Relaxed structures: GaAs/In0.25Ga0.75As on In0.25Ga0.75As(001)

Each layer is strained to the substrate's lattice, and an alloy is one quasirandom cell.

A superlattice of the two layers (As48Ga41In7), relaxed in r2SCAN:
96
Lattice="8.1459 0 0 0 8.1459 0 0 0 33.936" pbc="T T T"
Ga 4.106 0.005 0.707
Ga 8.109 0.004 0.698
Ga 8.109 4.07 0.705
Ga 4.107 4.07 0.752
As 2.032 0.004 2.055
As 6.111 0.003 2.128
As 2.025 4.07 2.071
As 6.119 4.071 2.146
Ga 2.032 2.034 3.464
Ga 6.113 2.033 3.51
Ga 2.032 6.113 3.458
Ga 6.113 6.114 3.506
As 0.011 2.035 4.872
As 4.062 2.036 4.866
As 0.011 6.112 4.869
As 4.062 6.111 4.863
Ga 0.006 0 6.251
Ga 4.067 0 6.251
Ga 0.006 4.074 6.252
Ga 4.067 4.074 6.251
As 2.034 0 7.636
As 6.112 0 7.628
As 2.036 4.073 7.641
As 6.11 4.073 7.633
Ga 2.034 2.033 9.018
Ga 6.113 2.033 9.018
Ga 2.034 6.113 9.018
Ga 6.113 6.113 9.018
As 0.004 2.034 10.41
As 4.07 2.026 10.393
As 0.004 6.112 10.409
As 4.07 6.12 10.392
Ga 4.067 4.073 11.748
Ga 0.006 -0.001 11.801
Ga 4.067 -0.001 11.796
Ga 0.007 4.073 11.793
As 6.086 4.073 13.13
As 2.062 4.074 13.164
As 2.04 8.144 13.204
As 6.107 8.145 13.173
Ga 6.091 2.056 14.527
Ga 6.091 6.089 14.53
Ga 2.059 2.055 14.574
Ga 2.059 6.091 14.58
As 8.123 2.127 15.884
As 8.121 6.018 15.892
As 4.102 2.037 15.974
As 4.104 6.108 15.981
Ga 4.121 0.003 17.378
In 8.1 0.004 17.372
Ga 4.11 4.069 17.375
Ga 8.101 4.069 17.36
As 2.028 4.071 18.667
As 2.133 0.002 18.753
As 6.108 4.063 18.848
As 6.019 0.011 18.934
In 2.047 2.059 20.301
Ga 6.089 2.054 20.319
In 2.047 6.086 20.295
Ga 6.091 6.093 20.274
As 4.158 2.047 21.819
As 8.054 2.036 21.795
As 4.18 6.096 21.779
As 8.034 6.108 21.757
Ga 4.121 4.09 23.167
Ga 8.091 4.09 23.164
Ga 4.123 8.126 23.169
Ga 8.093 8.127 23.166
As 2.045 4.159 24.47
As 2.036 8.054 24.492
As 6.109 0 24.625
As 6.094 4.073 24.603
In 2.058 2.047 25.991
Ga 6.094 2.051 25.995
Ga 2.058 6.092 25.971
Ga 6.099 6.095 25.988
As 8.139 6.024 27.333
As 8.041 2.126 27.427
As 4.094 6.111 27.414
As 4.185 2.032 27.507
Ga 8.089 4.099 28.844
Ga 4.125 4.094 28.85
Ga 4.138 8.124 28.863
In 8.091 8.122 28.868
As 2.032 4.078 30.127
As 2.141 8.144 30.226
As 6.106 4.099 30.344
As 6.017 8.127 30.442
In 2.054 2.067 31.762
Ga 6.087 2.061 31.778
In 2.054 6.083 31.77
Ga 6.086 6.09 31.817
As 8.053 2.041 33.243
As 4.162 2.061 33.285
As 4.154 6.087 33.304
As 8.06 6.107 33.26
